Relaxed structures from a DFT study of S substituting for Ru at the coincidence interface of RuAl(110) with Si-terminated 3C-SiC(111)

They can include metastable forms and reference structures, such as a clean host or a free molecule. Learned potentials proposed many of the starting structures, and made any amorphous part.

A periodic cell (Al64Ru63S), relaxed in r2SCAN:
128
Lattice="11.9321 0 0 0 11.9321 0 0 0 11.9321" pbc="T T T"
Ru 8.905 0.003 0.008
Ru 2.95 2.986 0.015
Ru 5.943 2.989 0.01
Ru 8.951 2.972 0.014
Ru 11.92 3.015 0.007
Ru 2.97 5.972 0.011
Ru 5.963 5.958 0.008
Ru 8.936 5.98 0.009
Ru 11.925 5.994 0.004
Ru 2.985 8.936 0.017
Ru 5.951 8.951 0.01
Ru 8.935 8.973 0.014
Ru 5.928 11.929 0.003
Al 4.445 1.478 1.481
Al 7.428 1.5 1.504
Al 10.397 1.528 1.533
Al 1.482 4.491 1.514
Al 4.46 4.48 1.497
Al 7.453 4.47 1.495
Al 10.423 4.492 1.505
Al 4.479 7.444 1.497
Al 1.468 7.47 1.497
Al 7.442 7.462 1.496
Al 10.445 7.48 1.481
Al 7.429 10.439 1.514
Al 4.454 10.451 1.497
Al 1.516 1.554 1.556
Al 1.565 10.356 1.615
Al 10.369 10.404 1.556
Ru 2.949 0.01 2.99
Ru 5.944 0.004 2.993
Ru 8.951 0.009 2.979
Ru 11.921 0.002 3.022
Ru 2.991 2.998 3.006
Ru 5.948 2.982 2.988
Ru 8.929 2.993 3.001
Ru 11.914 2.972 2.981
Ru 2.971 5.972 2.994
Ru 5.962 5.96 2.987
Ru 8.941 5.976 2.988
Ru 11.918 5.98 2.992
Ru 3.009 8.913 3.019
Ru 8.924 8.931 3.006
Ru 5.951 8.95 2.995
Ru 11.912 8.974 2.992
Al 1.482 1.509 4.502
Al 4.463 1.491 4.487
Al 7.45 1.491 4.478
Al 10.423 1.499 4.501
Al 1.472 4.469 4.474
Al 4.468 4.479 4.483
Al 7.453 4.47 4.475
Al 10.432 4.472 4.477
Al 4.484 7.439 4.493
Al 1.471 7.462 4.484
Al 7.443 7.454 4.484
Al 10.431 7.461 4.488
Al 1.495 10.427 4.502
Al 4.461 10.45 4.484
Al 7.453 10.449 4.475
Al 10.413 10.44 4.501
Ru 2.973 0.004 5.975
Ru 5.964 0.001 5.965
Ru 8.933 0.004 5.986
Ru 2.974 2.99 5.977
Ru 5.962 2.983 5.967
Ru 8.94 2.982 5.982
Ru 11.918 2.989 5.986
Ru 2.966 5.959 5.964
Ru 5.971 5.95 5.957
Ru 8.939 5.96 5.967
Ru 11.921 5.958 5.965
Ru 2.985 8.938 5.972
Ru 8.932 8.949 5.978
Ru 5.963 8.956 5.965
Ru 11.918 8.95 5.976
Ru 11.925 11.929 6
Al 4.48 1.491 7.449
Al 4.482 4.49 7.446
Al 1.469 7.443 7.447
Al 4.505 7.417 7.424
Al 7.431 7.439 7.446
Al 10.432 7.443 7.449
Al 4.479 10.453 7.448
Al 1.47 1.491 7.472
Al 7.44 1.492 7.467
Al 10.445 1.477 7.483
Al 1.473 4.478 7.468
Al 7.444 4.479 7.461
Al 10.431 4.481 7.468
Al 1.489 10.434 7.459
Al 7.443 10.449 7.468
Al 10.431 10.452 7.473
Ru 2.985 0.012 8.942
Ru 3.009 3.012 8.919
Ru 8.922 3 8.938
Ru 2.982 5.968 8.945
Ru 3.045 8.876 8.882
Ru 5.953 8.939 8.944
Ru 8.909 8.912 8.918
Ru 11.912 8.937 8.94
Ru 5.95 0.003 8.957
Ru 8.936 0.009 8.979
Ru 5.949 2.989 8.956
Ru 11.913 2.985 8.978
Ru 5.963 5.958 8.963
Ru 8.933 5.973 8.957
Ru 11.919 5.971 8.957
Ru 0.02 11.901 9.068
Al 1.663 10.258 10.264
Al 7.427 1.51 10.446
Al 1.565 1.61 10.366
Al 10.371 1.552 10.411
Al 1.495 4.494 10.434
Al 10.414 4.493 10.446
Al 1.487 7.456 10.441
Al 4.466 10.433 10.441
Al 7.427 10.426 10.433
Al 10.312 10.355 10.364
Al 4.454 1.491 10.46
Al 4.459 4.479 10.457
Al 7.454 4.468 10.457
Al 4.479 7.443 10.46
Al 7.443 7.463 10.457
Al 10.433 7.47 10.459
S 0.31 11.604 11.612
Ru 0.021 9.065 11.907
Ru 2.859 11.901 11.909

A periodic cell (Al78C80Ru77SSi80), relaxed in r2SCAN with the first 66 atoms held:
316
Lattice="-8.9482 8.4365 0 -5.9655 -12.6547 0 -0.5415 -0.1772 22.9711" pbc="T T T"
Si -8.289 -10.577 20.204
Si -5.266 -9.76 20.234
Si -10.53 -8.459 20.198
Si -4.512 -6.818 20.2
Si -12.781 -6.377 20.186
Si -9.772 -5.571 20.23
Si -6.78 -4.674 20.187
Si -14.988 -4.277 20.176
Si -3.815 -3.89 20.176
Si -11.979 -3.455 20.225
Si -9.026 -2.583 20.207
Si -6.049 -1.75 20.206
Si -3.044 -0.958 20.249
Si -11.249 -0.465 20.199
Si -8.294 0.38 20.213
Si -5.274 1.254 20.211
Si -10.504 2.497 20.154
Si -7.533 3.328 20.23
Si -9.776 5.386 20.202
Si -7.515 -7.658 20.253
C -7.003 -9.369 20.807
C -9.242 -7.257 20.842
C -3.278 -5.556 20.793
C -11.516 -5.171 20.834
C -8.513 -4.281 20.769
C -5.529 -3.414 20.829
C -2.553 -2.675 20.818
C -10.742 -2.168 20.755
C -12.961 -0.067 20.777
C -10.011 0.809 20.804
C -7.011 1.589 20.839
C -9.258 3.713 20.79
C -6.299 4.602 20.774
C -8.579 6.693 20.828
C -6.235 -6.356 20.936
C -13.73 -3.068 20.883
C -7.768 -1.312 20.882
C -4.812 -0.457 20.858
C -1.851 0.372 20.894
C -4.04 2.533 20.858
Ru -6.372 -0.106 22.499
Ru -6.388 -4.475 22.636
Ru -15.377 -4.432 22.608
Ru -3.488 -0.151 22.619
Ru -9.481 -8.559 22.699
Ru -6.478 -8.618 22.744
Ru -3.326 -4.41 22.695
Ru -9.369 -4.341 22.678
Ru -9.439 -0.077 22.74
Al -11.008 1.851 22.734
Al -10.937 -6.439 22.801
Ru -12.351 -4.352 22.76
Al -4.968 -2.362 22.795
Al -2.024 -2.256 22.817
Al -10.909 -2.214 22.808
Al -7.884 -2.237 22.832
Al -7.847 1.945 22.787
Ru -6.439 4.141 22.818
Al -7.944 6.161 22.79
Al -7.885 -10.7 22.891
Al -7.975 -6.51 22.857
Al -4.991 -6.472 22.894
Al -13.923 -2.303 22.874
Ru -12.575 -0.149 22.872
Al -4.851 2.02 22.853
Ru -9.382 3.953 22.886
Al -7.366 -4.187 1.829
Al -4.391 -4.207 1.836
Ru -5.879 -2.087 1.834
Al -4.421 0.016 1.845
Ru -5.877 2.123 1.849
Ru -8.899 2.178 1.816
Ru -8.882 6.315 1.829
Ru -5.9 -10.552 1.901
Al -10.319 -8.416 1.904
Al -7.411 -8.413 1.859
Ru -11.856 -6.311 1.892
Ru -8.895 -6.274 1.887
Ru -5.916 -6.306 1.927
Al -13.35 -4.207 1.893
Al -10.401 -4.175 1.908
Ru -11.867 -2.065 1.885
Ru -8.868 -2.091 1.858
Ru -2.933 -2.069 1.861
Al -10.329 0.016 1.904
Al -7.376 0.025 1.856
Al -1.393 -0.004 1.877
Ru -11.867 2.101 1.899
Ru -2.893 2.093 1.9
Al -10.454 4.25 1.949
Al -4.475 -8.425 1.982
Al -7.347 4.243 1.986
Al -7.356 -10.55 4.01
Ru -8.856 -8.43 3.981
Ru -5.919 -8.429 4.015
Al -10.369 -6.315 4.003
Al -7.391 -6.304 4.007
Al -4.408 -6.315 4.034
Ru -14.834 -4.224 3.977
Ru -11.87 -4.212 3.995
Ru -8.873 -4.192 3.965
Ru -5.889 -4.189 3.964
Ru -2.943 -4.202 4
Al -13.349 -2.095 4.016
Al -10.379 -2.086 3.994
Al -7.383 -2.085 3.983
Al -4.401 -2.087 3.998
Al -1.417 -2.104 3.991
Ru -11.861 0.024 4.011
Ru -8.875 0.03 3.974
Ru -5.9 0.013 3.95
Ru -2.903 0.002 3.97
Al -10.375 2.128 3.998
Al -7.403 2.128 3.977
Al -4.409 2.115 3.994
Ru -8.9 4.227 3.992
Ru -5.876 4.227 3.994
Al -7.401 6.326 3.99
Al -4.403 0.005 6.034
Ru -5.87 -10.54 6.139
Al -10.35 -8.435 6.061
Al -7.376 -8.438 6.107
Al -4.408 -8.415 6.107
Ru -11.876 -6.319 6.092
Ru -8.861 -6.315 6.092
Ru -5.906 -6.32 6.141
Al -13.362 -4.217 6.093
Al -10.37 -4.207 6.053
Al -7.384 -4.194 6.053
Al -4.411 -4.209 6.107
Ru -11.869 -2.091 6.138
Ru -8.895 -2.092 6.089
Ru -5.89 -2.093 6.098
Ru -2.892 -2.109 6.134
Al -10.377 0.017 6.1
Al -7.392 0.019 6.077
Al -1.386 -0.007 6.07
Ru -11.86 2.138 6.146
Ru -8.905 2.13 6.114
Ru -5.912 2.115 6.099
Ru -2.88 2.091 6.064
Al -10.38 4.228 6.108
Al -7.406 4.215 6.055
Ru -8.878 6.319 6.133
Al -10.348 -6.335 8.144
Ru -8.896 -4.224 8.133
Al -7.408 -2.113 8.134
Al -4.37 2.116 8.054
Al -7.346 -10.558 8.181
Ru -8.881 -8.457 8.164
Ru -5.89 -8.392 8.242
Ru -14.841 -4.258 8.219
Ru -5.937 -4.263 8.197
Ru -11.843 -4.228 8.172
Al -4.399 -2.186 8.2
Al -10.396 -2.072 8.219
Ru -8.876 0.034 8.194
Ru -5.837 -0.023 8.169
Ru -2.918 -0.042 8.159
Ru -11.884 0.063 8.238
Al -7.409 2.115 8.19
Ru -8.857 4.233 8.224
Ru -5.919 4.228 8.151
Al -7.423 -6.348 8.274
Al -4.414 -6.31 8.282
Ru -2.896 -4.208 8.271
Al -13.327 -2.097 8.281
Al -1.4 -2.129 8.31
Al -10.367 2.123 8.3
Al -7.386 6.347 8.285
Al -10.381 -8.547 10.127
Al -7.426 -8.514 10.192
Al -13.237 -4.161 10.187
Al -7.528 -4.235 10.181
Al -4.511 -4.236 10.157
Al -10.33 -4.128 10.192
Al -4.259 -0.349 10.207
Al -10.411 0.048 10.222
Al -7.362 -0.041 10.163
Al -1.443 -0.014 10.212
Al -10.252 4.172 10.22
Al -7.402 4.264 10.208
Al -4.434 -8.464 10.28
Ru -8.866 -2.097 10.276
Ru -5.975 -2.129 10.266
Ru -2.889 2.034 10.251
Ru -5.896 -10.575 10.36
Ru -11.774 -6.409 10.357
Ru -9.058 -6.333 10.37
Ru -11.81 -2.083 10.452
Ru -8.812 2.049 10.507
Ru -11.981 2.176 10.619
S -5.237 1.701 10.727
Ru -6.085 -6.3 10.825
Ru -8.814 6.51 10.768
Ru -2.871 -2.376 10.896
Si -10.412 2.409 12.524
Si -8.332 -10.525 12.57
Si -5.374 -9.774 12.582
Si -4.507 -6.826 12.603
Si -12.745 -6.369 12.553
Si -9.743 -5.493 12.585
Si -15.019 -4.175 12.615
Si -12.006 -3.292 12.619
Si -9.042 -2.531 12.618
Si -6.084 -1.647 12.576
Si -11.323 -0.58 12.634
Si -8.34 0.48 12.633
Si -7.651 3.29 12.618
Si -10.57 -8.404 12.695
Si -7.59 -7.568 12.655
Si -6.786 -4.621 12.677
Si -3.859 -3.786 12.666
Si -3.104 -0.781 12.716
Si -9.818 5.434 12.67
Si -5.34 1.326 12.876
C -3.284 -5.509 13.145
C -6.282 -6.344 13.206
C -11.514 -5.055 13.198
C -2.591 -2.521 13.235
C -8.538 6.733 13.168
C -7.085 -9.272 13.278
C -9.301 -7.174 13.32
C -8.521 -4.227 13.288
C -5.559 -3.359 13.296
C -13.757 -2.984 13.315
C -7.797 -1.238 13.275
C -4.832 -0.396 13.319
C -13.048 -0.076 13.27
C -1.832 0.436 13.293
C -10.079 0.747 13.303
C -9.337 3.764 13.312
C -6.364 4.593 13.27
C -10.735 -2.167 13.403
C -7.076 1.675 13.372
C -4.074 2.564 13.368
Si -3.303 -5.538 15.11
Si -11.522 -5.086 15.124
Si -8.546 6.712 15.132
Si -7.065 -9.293 15.165
Si -9.289 -7.191 15.198
Si -6.288 -6.365 15.155
Si -8.535 -4.239 15.171
Si -5.565 -3.389 15.174
Si -13.766 -2.983 15.178
Si -2.596 -2.549 15.172
Si -10.764 -2.152 15.228
Si -7.801 -1.273 15.167
Si -4.822 -0.425 15.209
Si -13.028 -0.057 15.157
Si -1.831 0.415 15.177
Si -10.049 0.778 15.174
Si -7.066 1.669 15.23
Si -4.065 2.535 15.232
Si -9.312 3.759 15.176
Si -6.329 4.6 15.163
C -5.039 -5.103 15.739
C -6.552 -10.988 15.8
C -8.776 -8.872 15.841
C -5.802 -8.051 15.791
C -11.039 -6.779 15.776
C -8.019 -5.938 15.788
C -13.269 -4.69 15.763
C -10.269 -3.855 15.819
C -7.287 -2.975 15.797
C -4.313 -2.129 15.796
C -12.514 -1.735 15.814
C -1.333 -1.302 15.765
C -9.52 -0.885 15.831
C -6.55 -0.025 15.833
C -3.56 0.821 15.826
C -11.783 1.219 15.768
C -8.811 2.067 15.803
C -5.812 2.929 15.831
C -11.048 4.186 15.76
C -8.061 5.025 15.779
Si -6.546 -10.994 17.686
Si -8.776 -8.88 17.719
Si -5.792 -8.063 17.697
Si -11.032 -6.788 17.676
Si -8.023 -5.951 17.692
Si -5.044 -5.114 17.654
Si -13.261 -4.688 17.666
Si -10.271 -3.852 17.705
Si -7.288 -2.987 17.684
Si -4.311 -2.148 17.693
Si -12.505 -1.735 17.696
Si -1.33 -1.317 17.682
Si -9.522 -0.884 17.697
Si -6.547 -0.028 17.712
Si -3.559 0.811 17.711
Si -11.77 1.211 17.665
Si -8.788 2.06 17.687
Si -5.802 2.929 17.703
Si -11.036 4.172 17.665
Si -8.048 5.011 17.68
C -8.276 -10.588 18.326
C -5.286 -9.764 18.321
C -10.517 -8.467 18.304
C -7.509 -7.627 18.343
C -4.55 -6.795 18.3
C -12.777 -6.375 18.294
C -9.768 -5.548 18.321
C -6.769 -4.69 18.29
C -15.006 -4.262 18.291
C -3.816 -3.846 18.28
C -12.017 -3.44 18.313
C -9.009 -2.579 18.315
C -6.038 -1.726 18.322
C -3.064 -0.894 18.337
C -11.255 -0.469 18.293
C -8.278 0.373 18.324
C -5.287 1.236 18.328
C -10.526 2.477 18.272
C -7.537 3.314 18.315
C -9.782 5.426 18.292

A periodic cell (Al78C80Ru77SSi80), relaxed in r2SCAN with the first 66 atoms held:
316
Lattice="-8.9482 8.4365 0 -5.9655 -12.6547 0 -0.5415 -0.1772 22.9711" pbc="T T T"
Si -8.289 -10.577 20.204
Si -5.266 -9.76 20.234
Si -10.53 -8.459 20.198
Si -4.512 -6.818 20.2
Si -12.781 -6.377 20.186
Si -9.772 -5.571 20.23
Si -6.78 -4.674 20.187
Si -14.988 -4.277 20.176
Si -3.815 -3.89 20.176
Si -11.979 -3.455 20.225
Si -9.026 -2.583 20.207
Si -6.049 -1.75 20.206
Si -3.044 -0.958 20.249
Si -11.249 -0.465 20.199
Si -8.294 0.38 20.213
Si -5.274 1.254 20.211
Si -10.504 2.497 20.154
Si -7.533 3.328 20.23
Si -9.776 5.386 20.202
Si -7.515 -7.658 20.253
C -7.003 -9.369 20.807
C -9.242 -7.257 20.842
C -3.278 -5.556 20.793
C -11.516 -5.171 20.834
C -8.513 -4.281 20.769
C -5.529 -3.414 20.829
C -2.553 -2.675 20.818
C -10.742 -2.168 20.755
C -12.961 -0.067 20.777
C -10.011 0.809 20.804
C -7.011 1.589 20.839
C -9.258 3.713 20.79
C -6.299 4.602 20.774
C -8.579 6.693 20.828
C -6.235 -6.356 20.936
C -13.73 -3.068 20.883
C -7.768 -1.312 20.882
C -4.812 -0.457 20.858
C -1.851 0.372 20.894
C -4.04 2.533 20.858
Ru -6.372 -0.106 22.499
Ru -6.388 -4.475 22.636
Ru -15.377 -4.432 22.608
Ru -3.488 -0.151 22.619
Ru -9.481 -8.559 22.699
Ru -6.478 -8.618 22.744
Ru -3.326 -4.41 22.695
Ru -9.369 -4.341 22.678
Ru -9.439 -0.077 22.74
Al -11.008 1.851 22.734
Al -10.937 -6.439 22.801
Ru -12.351 -4.352 22.76
Al -4.968 -2.362 22.795
Al -2.024 -2.256 22.817
Al -10.909 -2.214 22.808
Al -7.884 -2.237 22.832
Al -7.847 1.945 22.787
Ru -6.439 4.141 22.818
Al -7.944 6.161 22.79
Al -7.885 -10.7 22.891
Al -7.975 -6.51 22.857
Al -4.991 -6.472 22.894
Al -13.923 -2.303 22.874
Ru -12.575 -0.149 22.872
Al -4.851 2.02 22.853
Ru -9.382 3.953 22.886
Al -7.364 -4.181 1.827
Al -4.384 -4.2 1.833
Ru -5.875 -2.081 1.832
Al -4.415 0.022 1.849
Ru -8.895 2.185 1.819
Ru -8.878 6.323 1.833
Ru -5.902 -10.541 1.91
Al -10.318 -8.409 1.906
Al -7.409 -8.406 1.864
Ru -11.856 -6.306 1.896
Ru -8.894 -6.268 1.889
Ru -5.914 -6.297 1.927
Al -13.356 -4.2 1.894
Al -10.401 -4.169 1.903
Ru -11.87 -2.056 1.882
Ru -8.865 -2.083 1.854
Ru -2.928 -2.06 1.861
Al -10.327 0.024 1.898
Al -7.369 0.03 1.857
Al -1.39 0.003 1.885
Ru -11.862 2.11 1.901
Ru -5.873 2.13 1.853
Ru -2.891 2.101 1.907
Al -4.477 -8.415 1.981
Al -7.344 4.249 1.991
Al -10.447 4.258 1.95
Al -7.363 -10.534 4.036
Ru -8.858 -8.418 3.987
Ru -5.914 -8.413 4.022
Al -10.369 -6.304 4.004
Al -7.385 -6.294 4.011
Al -4.402 -6.302 4.036
Ru -14.832 -4.205 3.99
Ru -11.873 -4.196 3.989
Ru -8.873 -4.181 3.954
Ru -5.878 -4.182 3.954
Ru -2.932 -4.188 3.997
Al -13.349 -2.076 4.022
Al -10.384 -2.071 3.972
Al -7.369 -2.074 3.972
Al -4.391 -2.074 3.998
Al -1.407 -2.088 3.988
Ru -11.856 0.043 4.005
Ru -8.871 0.044 3.964
Ru -5.885 0.027 3.956
Ru -2.895 0.017 3.983
Al -10.364 2.145 4.008
Al -7.396 2.139 3.983
Al -4.396 2.126 4.012
Ru -8.89 4.242 4
Ru -5.87 4.231 4.002
Al -7.395 6.338 3.994
Al -10.363 -4.191 6.043
Al -7.389 -4.18 6.022
Ru -8.907 -2.069 6.046
Al -7.389 0.023 6.048
Al -10.358 -8.425 6.078
Al -7.364 -8.418 6.103
Al -4.397 -8.391 6.103
Ru -11.869 -6.298 6.101
Ru -8.859 -6.304 6.089
Ru -5.89 -6.293 6.147
Al -13.354 -4.188 6.099
Al -4.381 -4.187 6.099
Ru -11.854 -2.065 6.129
Ru -5.877 -2.098 6.113
Ru -2.867 -2.089 6.124
Al -10.372 0.05 6.083
Al -4.378 0.006 6.066
Al -1.391 0.021 6.108
Ru -5.899 2.114 6.1
Ru -2.892 2.109 6.116
Ru -11.852 2.161 6.15
Ru -8.884 2.156 6.129
Al -10.37 4.245 6.115
Al -7.379 4.234 6.071
Ru -8.868 6.343 6.146
Ru -5.865 -10.519 6.153
Ru -8.857 -4.186 8.12
Al -7.457 -2.071 8.057
Al -4.414 2.132 8.149
Al -7.35 -10.537 8.211
Ru -8.851 -8.422 8.155
Ru -5.865 -8.368 8.235
Al -10.331 -6.309 8.151
Ru -14.818 -4.218 8.241
Ru -11.82 -4.191 8.16
Ru -5.923 -4.208 8.18
Al -4.354 -2.109 8.178
Al -10.378 -2.04 8.204
Ru -5.868 0.007 8.157
Ru -2.904 -0.043 8.231
Ru -11.857 0.103 8.229
Ru -8.855 0.051 8.178
Al -7.373 2.17 8.227
Ru -8.848 4.28 8.23
Ru -5.902 4.269 8.164
Al -7.396 -6.323 8.267
Al -4.401 -6.268 8.303
Ru -2.895 -4.156 8.283
Al -13.293 -2.061 8.276
Al -1.38 -2.082 8.339
Al -10.351 2.171 8.303
Al -7.367 6.382 8.292
Al -10.365 -8.454 10.116
Al -7.384 0.178 10.142
Al -7.386 -8.452 10.185
Al -7.532 -4.231 10.162
Al -4.483 -4.158 10.164
Al -13.21 -4.105 10.188
Al -10.295 -4.104 10.179
Al -4.324 0.025 10.234
Al -10.386 0.107 10.221
Al -10.233 4.219 10.224
Al -7.332 4.284 10.208
Ru -5.851 -10.514 10.35
Al -4.397 -8.426 10.271
Ru -8.834 -2.045 10.3
Al -1.437 0.044 10.251
Ru -5.775 2.086 10.34
Ru -2.873 2.136 10.279
Ru -11.76 -6.31 10.354
Ru -9.004 -6.318 10.373
Ru -11.76 -2.046 10.441
Ru -8.796 2.137 10.536
Ru -11.941 2.204 10.617
S -6.441 -1.903 10.665
Ru -6.034 -6.182 10.77
Ru -8.749 6.565 10.799
Ru -2.78 -2.287 10.863
Si -10.41 2.41 12.533
Si -8.33 -10.543 12.586
Si -5.376 -9.763 12.58
Si -7.624 -7.583 12.64
Si -4.516 -6.814 12.592
Si -12.745 -6.389 12.556
Si -9.759 -5.529 12.576
Si -15.019 -4.203 12.628
Si -3.858 -3.775 12.625
Si -12.006 -3.298 12.613
Si -9.063 -2.534 12.635
Si -11.326 -0.581 12.63
Si -5.39 1.325 12.611
Si -7.627 3.246 12.619
Si -10.591 -8.505 12.673
Si -6.802 -4.665 12.69
Si -3.13 -0.78 12.679
Si -8.349 0.475 12.672
Si -9.817 5.431 12.658
Si -6.113 -1.687 12.821
C -3.292 -5.502 13.135
C -6.3 -6.374 13.21
C -11.521 -5.065 13.191
C -2.597 -2.52 13.216
C -8.536 6.715 13.18
C -7.09 -9.28 13.273
C -9.34 -7.222 13.306
C -8.537 -4.247 13.287
C -5.57 -3.392 13.309
C -13.764 -2.987 13.298
C -7.824 -1.255 13.333
C -4.859 -0.4 13.281
C -13.052 -0.068 13.261
C -1.84 0.421 13.285
C -10.09 0.741 13.312
C -4.089 2.495 13.341
C -9.33 3.761 13.304
C -6.365 4.572 13.259
C -10.749 -2.169 13.41
C -7.081 1.646 13.396
Si -3.305 -5.539 15.104
Si -11.527 -5.095 15.121
Si -8.545 6.702 15.133
Si -7.072 -9.302 15.163
Si -9.306 -7.216 15.187
Si -6.297 -6.381 15.158
Si -8.544 -4.254 15.172
Si -5.564 -3.41 15.191
Si -13.771 -2.988 15.17
Si -2.596 -2.55 15.155
Si -10.774 -2.158 15.235
Si -7.814 -1.28 15.213
Si -4.833 -0.422 15.192
Si -13.033 -0.057 15.153
Si -1.836 0.404 15.171
Si -10.055 0.777 15.181
Si -7.064 1.656 15.229
Si -4.076 2.503 15.204
Si -9.31 3.753 15.171
Si -6.33 4.59 15.155
C -5.043 -5.118 15.742
C -6.557 -10.997 15.793
C -8.788 -8.894 15.829
C -5.807 -8.062 15.793
C -11.046 -6.787 15.774
C -8.032 -5.955 15.781
C -13.271 -4.694 15.759
C -10.276 -3.863 15.819
C -7.292 -2.991 15.806
C -4.317 -2.133 15.784
C -12.523 -1.737 15.811
C -1.334 -1.308 15.761
C -9.533 -0.889 15.844
C -6.553 -0.035 15.846
C -3.565 0.803 15.819
C -11.79 1.218 15.767
C -8.814 2.061 15.807
C -5.811 2.919 15.825
C -11.05 4.184 15.752
C -8.06 5.016 15.777
Si -6.55 -11 17.682
Si -8.783 -8.89 17.71
Si -5.796 -8.069 17.697
Si -11.036 -6.793 17.674
Si -8.03 -5.961 17.688
Si -5.046 -5.121 17.656
Si -13.264 -4.691 17.664
Si -10.274 -3.857 17.706
Si -7.291 -2.996 17.692
Si -4.312 -2.151 17.687
Si -12.511 -1.738 17.695
Si -1.332 -1.321 17.679
Si -9.529 -0.886 17.706
Si -6.546 -0.032 17.719
Si -3.562 0.803 17.707
Si -11.774 1.21 17.665
Si -8.79 2.057 17.686
Si -5.801 2.924 17.697
Si -11.037 4.17 17.66
Si -8.049 5.005 17.678
C -8.28 -10.595 18.323
C -5.29 -9.77 18.321
C -10.519 -8.472 18.303
C -7.514 -7.635 18.34
C -4.554 -6.8 18.301
C -12.779 -6.378 18.293
C -9.771 -5.552 18.32
C -6.773 -4.699 18.29
C -15.008 -4.266 18.29
C -3.818 -3.849 18.277
C -12.019 -3.442 18.312
C -9.012 -2.583 18.317
C -6.039 -1.732 18.323
C -3.065 -0.899 18.335
C -11.261 -0.471 18.294
C -8.28 0.37 18.326
C -5.287 1.232 18.329
C -10.529 2.475 18.272
C -7.537 3.31 18.314
C -9.783 5.422 18.29
